Relaxed surfaces of Bi2Se2S (Pnma)

Miller indices refer to the conventional cell with roughly a = 11.8 Å, b = 4.1 Å, c = 11.3 Å. A slab's termination, or an adsorbate's site, needn't be the most stable one. Unless it was free, the lattice is the bulk crystal's, which may come from another functional.

A (100) slab (8 Bi, 4 S and 8 Se atoms), relaxed in r2SCAN+rVV10:
20
Lattice="4.0693 0 0 0 11.3732 0 0 0 25.5246" pbc="T T F"
Se 1.017 2.061 7.105
Bi 3.052 0.384 8.05
Se 3.052 5.147 8.063
S 1.017 9.83 9.271
Bi 1.017 3.845 9.369
Bi 3.052 7.72 10.035
S 3.052 1.444 10.358
Se 1.017 6.247 11.265
Bi 1.017 11.028 11.588
Se 3.052 9.161 12.393
Se 1.017 3.475 13.132
Bi 3.052 5.342 13.936
Se 3.052 0.56 14.26
S 1.017 7.131 15.167
Bi 1.017 2.034 15.489
Bi 3.052 9.532 16.156
S 3.052 4.143 16.254
Bi 1.017 6.071 17.475
Se 1.017 10.833 17.461
Se 3.052 7.747 18.419

A (301) slab (24 Bi, 12 S and 24 Se atoms), relaxed in r2SCAN+rVV10 with the first 28 atoms held:
60
Lattice="4.0693 0 0 0 36.1349 0 0 0 28.2177" pbc="T T F"
Bi 3.052 6.832 11.725
Bi 1.017 20.571 11.957
Se 3.052 18.574 12.06
Bi 1.017 3.13 12.176
Bi 3.052 14.43 12.297
Se 1.017 35.12 12.413
Bi 3.052 33.124 12.515
Bi 1.017 10.728 12.747
Bi 3.052 28.691 13.048
S 1.017 31.024 13.118
Se 1.017 7.694 13.426
Se 3.052 4.629 13.498
Se 1.017 26.958 13.843
S 3.052 12.599 14.143
S 1.017 15.699 14.075
Se 3.052 1.341 14.375
Se 1.017 23.669 14.72
Se 3.052 20.604 14.792
S 3.052 33.41 15.099
Bi 1.017 35.743 15.17
Bi 3.052 17.57 15.47
Bi 1.017 31.31 15.702
Se 3.052 29.313 15.805
Bi 1.017 13.869 15.921
Bi 3.052 25.169 16.042
Se 1.017 9.724 16.158
Bi 3.052 7.728 16.26
Bi 1.017 21.467 16.492
Se 1.017 1.634 7.34
Bi 3.052 3.147 8.593
Se 1.017 24.411 8.586
Bi 3.052 22.465 8.913
Se 3.052 33.917 9.167
Bi 3.052 17.928 9.421
S 1.017 20.347 9.392
Bi 1.017 35.758 9.499
Se 1.017 16.133 9.714
S 1.017 4.79 10.208
Se 3.052 26.963 10.528
S 3.052 1.629 10.636
Se 1.017 12.918 11.016
Se 3.052 9.815 11.056
Bi 1.017 25.224 11.277
S 3.052 22.725 11.44
S 1.017 5.573 16.777
Bi 3.052 3.075 16.941
Se 3.052 15.381 17.201
Se 1.017 18.484 17.162
S 1.017 26.67 17.582
Se 1.017 1.336 17.69
S 3.052 23.509 18.01
Se 3.052 12.165 18.504
Bi 3.052 28.676 18.719
S 3.052 7.952 18.826
Bi 1.017 10.371 18.797
Se 1.017 30.517 19.051
Bi 1.017 5.834 19.305
Se 3.052 3.888 19.632
Bi 1.017 25.151 19.624
Se 3.052 26.664 20.877
